Relaxed structures: Fm-3m K2S(110) on F-43m ScNiBi(110)

3 cells of K2S(110) on 4 of ScNiBi(110), with [1-1-2] along [1-10]; the film is strained by −2.9% and −2.9% in the plane and +2.6% along its normal. The learned potential PET-MAD placed the film on the substrate, for up to three pairs of terminations. DFT then relaxed up to 6 Å on each side of the interface, with the rest of the substrate held and the rest of the film rigid, and the same atoms of each slab alone.

The interface (44 Bi, 42 K, 44 Ni, 21 S and 44 Sc atoms), relaxed in r2SCAN+rVV10:
195
Lattice="8.7614 0 0 0 12.3905 0 0 0 56" pbc="T T F"
Bi 0.001 3.163 7.383
Bi 4.382 3.163 7.383
Bi 0.001 9.358 7.383
Bi 4.382 9.358 7.383
Sc 4.378 0.108 7.689
Sc 8.758 0.108 7.689
Sc 4.378 6.303 7.689
Sc 8.758 6.303 7.689
Ni 2.191 1.647 7.76
Ni 6.572 1.647 7.76
Ni 2.191 7.842 7.76
Ni 6.572 7.842 7.76
Sc 2.192 3.093 9.707
Sc 6.573 3.093 9.707
Sc 2.192 9.289 9.707
Sc 6.573 9.289 9.707
Ni 0 4.637 9.75
Ni 4.381 4.637 9.75
Bi 2.188 6.178 9.787
Bi 6.568 6.178 9.787
Ni 0 10.832 9.75
Ni 4.381 10.832 9.75
Bi 2.188 12.373 9.787
Bi 6.568 12.373 9.787
Bi 0 3.099 11.94
Bi 4.381 3.099 11.94
Bi 0 9.295 11.94
Bi 4.381 9.295 11.94
Sc 0 0.001 11.953
Sc 4.381 0.001 11.953
Ni 2.191 1.552 11.958
Ni 6.572 1.552 11.958
Sc 0 6.196 11.953
Sc 4.381 6.196 11.953
Ni 2.191 7.748 11.958
Ni 6.572 7.748 11.958
Bi 2.19 0 14.124
Bi 6.571 0 14.124
Sc 2.19 3.098 14.124
Sc 6.571 3.098 14.124
Ni 0 4.646 14.124
Ni 4.381 4.646 14.124
Bi 2.19 6.195 14.124
Bi 6.571 6.195 14.124
Sc 2.19 9.293 14.124
Sc 6.571 9.293 14.124
Ni 0 10.842 14.124
Ni 4.381 10.842 14.124
Sc 0 0 16.314
Sc 4.381 0 16.314
Ni 2.19 1.549 16.314
Ni 6.571 1.549 16.314
Bi 0 3.098 16.314
Bi 4.381 3.098 16.314
Sc 0 6.195 16.314
Sc 4.381 6.195 16.314
Ni 2.19 7.744 16.314
Ni 6.571 7.744 16.314
Bi 0 9.293 16.314
Bi 4.381 9.293 16.314
Bi 2.19 0 18.505
Bi 6.571 0 18.505
Sc 2.19 3.098 18.505
Sc 6.571 3.098 18.505
Ni 0 4.646 18.505
Ni 4.381 4.646 18.505
Bi 2.19 6.195 18.505
Bi 6.571 6.195 18.505
Sc 2.19 9.293 18.505
Sc 6.571 9.293 18.505
Ni 0 10.842 18.505
Ni 4.381 10.842 18.505
Sc 0 0 20.695
Sc 4.381 0 20.695
Ni 2.19 1.549 20.695
Ni 6.571 1.549 20.695
Bi 0 3.098 20.695
Bi 4.381 3.098 20.695
Sc 0 6.195 20.695
Sc 4.381 6.195 20.695
Ni 2.19 7.744 20.695
Ni 6.571 7.744 20.695
Bi 0 9.293 20.695
Bi 4.381 9.293 20.695
Bi 2.19 0 22.885
Bi 6.571 0 22.885
Sc 2.19 3.098 22.885
Sc 6.571 3.098 22.885
Ni 0 4.646 22.885
Ni 4.381 4.646 22.885
Bi 2.19 6.195 22.885
Bi 6.571 6.195 22.885
Sc 2.19 9.293 22.885
Sc 6.571 9.293 22.885
Ni 0 10.842 22.885
Ni 4.381 10.842 22.885
Ni 2.186 1.561 25.038
Ni 6.574 7.756 25.03
Sc 4.394 0.013 25.076
Sc 8.739 0.013 25.066
Ni 6.568 1.539 25.083
Bi 4.386 3.098 25.076
Bi 8.752 3.101 25.088
Sc 0.022 6.199 25.068
Sc 4.366 6.199 25.078
Ni 2.19 7.731 25.081
Bi 0.01 9.293 25.072
Bi 4.371 9.29 25.068
Bi 2.16 0.002 27.174
Ni 4.408 4.666 27.249
Bi 6.599 6.193 27.165
Sc 6.564 9.308 27.238
Ni 0.011 10.863 27.241
Ni 4.351 10.869 27.23
Sc 2.207 3.098 27.285
Sc 6.549 3.075 27.331
Ni 8.746 4.666 27.261
Bi 2.181 6.149 27.316
Sc 2.194 9.278 27.297
Bi 6.577 12.36 27.311
Ni 2.181 1.579 29.317
Ni 2.205 7.748 29.35
Ni 6.581 7.807 29.258
Sc 4.227 0.054 29.351
Ni 6.534 1.542 29.397
Sc 4.564 6.248 29.356
Sc 0.113 0.041 29.482
Bi 8.752 3.133 29.49
Sc 8.604 6.255 29.497
Bi 0 9.324 29.464
Bi 4.388 9.335 29.492
Bi 4.354 3.162 29.58
S 2.171 0.032 31.062
S 6.55 6.563 31.178
K 2.13 9.515 32.109
K 6.594 9.735 32.061
K 6.811 3.766 32.303
K 1.56 2.714 32.494
K 4.818 0.702 32.619
K 3.585 6.12 32.558
S 4.186 3.434 33.612
K 8.439 6.356 34.876
K 8.555 0.211 35.115
S 2.515 7.693 35.169
S 5.722 11.359 35.192
S 8.533 3.282 35.289
K 5.522 8.299 35.356
K 2.749 10.716 35.406
K 5.715 2.166 35.685
K 2.537 4.529 35.695
K 4.152 0.198 37.99
K 1.172 2.302 37.991
S 4.122 3.314 37.99
K 7.073 4.328 37.99
K 4.093 6.432 37.991
S 7.043 7.445 37.99
K 1.232 8.458 37.99
K 7.013 10.562 37.991
S 1.202 11.575 37.99
K 8.533 0.198 40.662
K 5.553 2.302 40.663
S 8.503 3.314 40.662
K 2.692 4.328 40.662
K 8.473 6.432 40.663
S 2.662 7.445 40.662
K 5.613 8.458 40.662
K 2.632 10.562 40.663
S 5.582 11.575 40.662
K 4.152 0.198 43.334
K 1.172 2.302 43.334
S 4.122 3.314 43.334
K 7.073 4.328 43.334
K 4.093 6.432 43.334
S 7.043 7.445 43.334
K 1.232 8.458 43.334
K 7.013 10.562 43.334
S 1.202 11.575 43.334
K 8.527 0.202 45.953
K 5.562 2.297 45.954
K 2.686 4.333 45.953
K 8.482 6.427 45.954
K 5.606 8.463 45.953
K 2.641 10.557 45.954
S 8.503 3.315 46.06
S 2.662 7.446 46.06
S 5.582 11.576 46.06
S 4.123 3.316 48.498
S 7.043 7.446 48.498
S 1.202 11.576 48.498
K 4.065 0.265 48.661
K 1.26 2.242 48.67
K 6.986 4.395 48.661
K 4.181 6.372 48.67
K 1.145 8.525 48.661
K 7.101 10.502 48.67

The strained slab of Fm-3m K2S(110) alone (42 K and 21 S atoms), relaxed in r2SCAN+rVV10:
63
Lattice="8.7614 0 0 0 12.3905 0 0 0 30.24" pbc="T T F"
K 4.041 0.238 7.112
K 1.237 2.224 7.126
K 6.97 4.364 7.135
K 4.163 6.341 7.116
K 1.126 8.502 7.124
K 7.078 10.469 7.113
S 4.101 3.29 7.292
S 7.026 7.415 7.292
S 1.173 11.554 7.286
S 8.487 3.291 9.734
S 2.643 7.422 9.724
S 5.56 11.547 9.724
K 8.493 0.179 9.832
K 5.553 2.265 9.829
K 2.665 4.308 9.836
K 8.474 6.398 9.832
K 5.582 8.437 9.828
K 2.624 10.531 9.821
K 4.133 0.171 12.448
K 1.153 2.275 12.449
S 4.103 3.288 12.448
K 7.053 4.301 12.448
K 4.073 6.405 12.449
S 7.023 7.418 12.448
K 1.212 8.431 12.448
K 6.994 10.536 12.449
S 1.182 11.548 12.448
K 8.514 0.171 15.12
K 5.534 2.275 15.121
S 8.483 3.288 15.12
K 2.673 4.301 15.12
K 8.454 6.405 15.121
S 2.643 7.418 15.12
K 5.593 8.431 15.12
K 2.613 10.536 15.121
S 5.563 11.548 15.12
K 4.133 0.171 17.792
K 1.153 2.275 17.793
S 4.103 3.288 17.792
K 7.053 4.301 17.792
K 4.073 6.405 17.793
S 7.023 7.418 17.792
K 1.212 8.431 17.792
K 6.994 10.536 17.793
S 1.182 11.548 17.792
K 8.508 0.176 20.412
K 5.542 2.27 20.412
K 2.667 4.306 20.412
K 8.463 6.401 20.412
K 5.587 8.436 20.412
K 2.622 10.531 20.412
S 8.483 3.289 20.518
S 2.642 7.419 20.518
S 5.563 11.549 20.518
S 4.103 3.289 22.956
S 7.024 7.419 22.956
S 1.183 11.55 22.956
K 4.046 0.238 23.12
K 1.241 2.215 23.128
K 6.966 4.369 23.12
K 4.161 6.345 23.128
K 1.125 8.499 23.12
K 7.082 10.476 23.128
